Relaxed crystal structures

Hf4ZrC4 (Cm), relaxed in r2SCAN:
{"group": "Cm", "cell": {"a": 10.885, "b": 3.301, "c": 8.071, "beta": 119.51}, "sites": [["Hf", "2a", 0, 0, 0.5], ["Hf", "2a", 0.2048, 0, 0.3117], ["Zr", "2a", 0.3944, 0, 0.11], ["Hf", "2a", 0.6063, 0, 0.8892], ["Hf", "2a", 0.796, 0, 0.6899], ["C", "2a", 0.2, 0, 0.8025], ["C", "2a", 0.3989, 0, 0.6016], ["C", "2a", 0.603, 0, 0.4019], ["C", "2a", 0.7974, 0, 0.1967]]}

Hf5ZrC5 (Cm), relaxed in r2SCAN:
{"group": "Cm", "cell": {"a": 5.701, "b": 9.871, "c": 5.702, "beta": 109.37}, "sites": [["Zr", "2a", 0.241, 0, 0.759], ["Hf", "2a", 0.7601, 0, 0.2375], ["Hf", "4b", 0.2406, 0.1736, 0.2443], ["Hf", "4b", 0.7605, 0.174, 0.7529], ["C", "2a", -0.0012, 0, -0.0003], ["C", "4b", 0.002, 0.331, -0.0001], ["C", "4b", -0.0014, 0.168, 0.4972]]}
